Relaxed structures: Fm-3m PbS(100) on P63mc CdS(10-10)

5 cells of PbS(100) on 3 of CdS(10-10), with [011] along [1-210]; the film is strained by −1.3% and −3.5% in the plane and +0.9% along its normal. The learned potential PET-MAD placed the film on the substrate, for up to three pairs of terminations. DFT then relaxed up to 6 Å on each side of the interface, with the rest of the substrate held and the rest of the film rigid, and the same atoms of each slab alone.

The interface (36 Cd, 40 Pb and 76 S atoms), relaxed in r2SCAN+rVV10:
152
Lattice="4.1492 0 0 0 20.2823 0 0 0 57.6" pbc="T T F"
S 2.075 4.019 7.284
S 2.075 10.78 7.284
S 2.075 17.541 7.284
Cd 2.078 6.305 8.036
Cd 2.078 13.066 8.036
Cd 2.078 19.826 8.036
Cd 0 3.365 8.524
Cd 0 10.125 8.524
Cd 0 16.886 8.524
S 0.002 0.775 8.673
S 0.002 7.536 8.673
S 0.002 14.296 8.673
S 0 4.176 10.99
S 0 10.937 10.99
S 0 17.698 10.99
Cd 0 6.713 11.092
Cd 0 13.474 11.092
Cd 0 20.235 11.092
S 2.075 0.842 12.216
Cd 2.075 3.383 12.216
S 2.075 7.603 12.216
Cd 2.075 10.144 12.216
S 2.075 14.364 12.216
Cd 2.075 16.905 12.216
Cd 2.075 0.003 14.612
S 2.075 4.223 14.612
Cd 2.075 6.763 14.612
S 2.075 10.984 14.612
Cd 2.075 13.524 14.612
S 2.075 17.744 14.612
S 0 0.842 15.81
Cd 0 3.383 15.81
S 0 7.603 15.81
Cd 0 10.144 15.81
S 0 14.364 15.81
Cd 0 16.905 15.81
Cd 0 0.003 18.205
S 0 4.223 18.205
Cd 0 6.763 18.205
S 0 10.984 18.205
Cd 0 13.524 18.205
S 0 17.744 18.205
S 2.075 0.842 19.403
Cd 2.075 3.383 19.403
S 2.075 7.603 19.403
Cd 2.075 10.144 19.403
S 2.075 14.364 19.403
Cd 2.075 16.905 19.403
Cd 2.075 0.003 21.799
S 2.075 4.223 21.799
Cd 2.075 6.763 21.799
S 2.075 10.984 21.799
Cd 2.075 13.524 21.799
S 2.075 17.744 21.799
S 4.136 0.884 22.94
Cd 0 10.067 22.948
Cd 0 16.894 22.94
S 4.135 7.539 23.013
S 4.138 14.373 22.953
Cd 0.008 3.46 23.076
S 0.337 10.933 25.308
Cd 4.025 13.404 25.288
Cd 4.02 20.26 25.285
S 4.127 17.682 25.389
S 0.294 4.226 25.526
Cd 4.061 6.814 25.477
Cd 2.069 16.529 26.133
S 1.94 0.668 26.473
Cd 2.459 10.144 26.54
S 1.947 14.13 26.522
Cd 2.438 3.128 26.585
S 1.977 7.658 26.608
S 3.228 10.803 28.989
S 3.261 2.78 29.166
Pb 1.3 12.935 29.212
Pb 1.292 0.631 29.269
Pb 1.18 4.841 29.369
Pb 1.213 8.688 29.359
Pb 1.252 16.899 29.393
S 3.317 18.906 29.434
S 3.289 6.761 29.617
S 3.335 14.903 29.557
S 1.232 4.704 32.19
S 1.249 12.805 32.241
S 1.249 16.902 32.167
S 1.249 0.69 32.326
Pb 3.304 2.679 32.254
S 1.241 8.797 32.325
Pb 3.302 10.811 32.272
Pb 3.328 14.84 32.296
Pb 3.326 18.948 32.259
Pb 3.306 6.762 32.354
Pb 1.248 0.671 35.313
S 3.323 2.699 35.313
Pb 1.248 4.728 35.313
S 3.323 6.756 35.313
Pb 1.248 8.784 35.313
S 3.323 10.812 35.313
Pb 1.248 12.841 35.313
S 3.323 14.869 35.313
Pb 1.248 16.897 35.313
S 3.323 18.925 35.313
S 1.248 0.671 38.311
Pb 3.323 2.699 38.311
S 1.248 4.728 38.311
Pb 3.323 6.756 38.311
S 1.248 8.784 38.311
Pb 3.323 10.812 38.311
S 1.248 12.841 38.311
Pb 3.323 14.869 38.311
S 1.248 16.897 38.311
Pb 3.323 18.925 38.311
Pb 1.248 0.671 41.309
S 3.323 2.699 41.309
Pb 1.248 4.728 41.309
S 3.323 6.756 41.309
Pb 1.248 8.784 41.309
S 3.323 10.812 41.309
Pb 1.248 12.841 41.309
S 3.323 14.869 41.309
Pb 1.248 16.897 41.309
S 3.323 18.925 41.309
S 1.248 0.671 44.307
Pb 3.323 2.699 44.307
S 1.248 4.728 44.307
Pb 3.323 6.756 44.307
S 1.248 8.784 44.307
Pb 3.323 10.812 44.307
S 1.248 12.841 44.307
Pb 3.323 14.869 44.307
S 1.248 16.897 44.307
Pb 3.323 18.925 44.307
Pb 1.254 0.67 47.413
Pb 1.254 4.727 47.413
Pb 1.254 8.783 47.413
Pb 1.254 12.84 47.413
Pb 1.254 16.896 47.413
S 3.331 2.698 47.482
S 3.331 6.754 47.482
S 3.331 10.811 47.482
S 3.331 14.867 47.482
S 3.331 18.924 47.482
S 1.247 0.674 50.208
S 1.247 4.731 50.208
S 1.247 8.787 50.208
S 1.247 12.844 50.208
S 1.247 16.9 50.208
Pb 3.32 2.697 50.294
Pb 3.32 6.754 50.294
Pb 3.32 10.81 50.294
Pb 3.32 14.867 50.294
Pb 3.32 18.923 50.294

The strained slab of Fm-3m PbS(100) alone (40 Pb and 40 S atoms), relaxed in r2SCAN+rVV10:
80
Lattice="4.1492 0 0 0 20.2823 0 0 0 34.56" pbc="T T F"
Pb 1.257 0.64 6.795
Pb 1.256 4.699 6.798
Pb 1.256 8.755 6.798
Pb 1.257 12.811 6.793
Pb 1.26 16.865 6.796
S 3.332 2.675 6.887
S 3.332 6.733 6.886
S 3.332 10.788 6.884
S 3.336 14.844 6.883
S 3.336 18.9 6.884
S 1.256 0.645 9.608
S 1.258 4.704 9.61
S 1.259 8.76 9.61
S 1.258 12.816 9.61
S 1.257 16.872 9.61
Pb 3.33 2.676 9.679
Pb 3.33 6.733 9.678
Pb 3.331 10.788 9.677
Pb 3.33 14.844 9.677
Pb 3.33 18.901 9.678
Pb 1.253 0.646 12.785
S 3.328 2.675 12.785
Pb 1.253 4.703 12.785
S 3.328 6.731 12.785
Pb 1.253 8.759 12.785
S 3.328 10.787 12.785
Pb 1.253 12.816 12.785
S 3.328 14.844 12.785
Pb 1.253 16.872 12.785
S 3.328 18.9 12.785
S 1.253 0.646 15.784
Pb 3.328 2.675 15.784
S 1.253 4.703 15.784
Pb 3.328 6.731 15.784
S 1.253 8.759 15.784
Pb 3.328 10.787 15.784
S 1.253 12.816 15.784
Pb 3.328 14.844 15.784
S 1.253 16.872 15.784
Pb 3.328 18.9 15.784
Pb 1.253 0.646 18.782
S 3.328 2.675 18.782
Pb 1.253 4.703 18.782
S 3.328 6.731 18.782
Pb 1.253 8.759 18.782
S 3.328 10.787 18.782
Pb 1.253 12.816 18.782
S 3.328 14.844 18.782
Pb 1.253 16.872 18.782
S 3.328 18.9 18.782
S 1.253 0.646 21.78
Pb 3.328 2.675 21.78
S 1.253 4.703 21.78
Pb 3.328 6.731 21.78
S 1.253 8.759 21.78
Pb 3.328 10.787 21.78
S 1.253 12.816 21.78
Pb 3.328 14.844 21.78
S 1.253 16.872 21.78
Pb 3.328 18.9 21.78
Pb 1.259 0.645 24.886
Pb 1.259 4.702 24.886
Pb 1.259 8.758 24.886
Pb 1.259 12.815 24.886
Pb 1.259 16.871 24.886
S 3.336 2.673 24.954
S 3.336 6.73 24.954
S 3.336 10.786 24.954
S 3.336 14.842 24.954
S 3.336 18.899 24.954
S 1.252 0.649 27.68
S 1.252 4.706 27.68
S 1.252 8.762 27.68
S 1.252 12.819 27.68
S 1.252 16.875 27.68
Pb 3.325 2.673 27.767
Pb 3.325 6.729 27.767
Pb 3.325 10.785 27.767
Pb 3.325 14.842 27.767
Pb 3.325 18.898 27.767
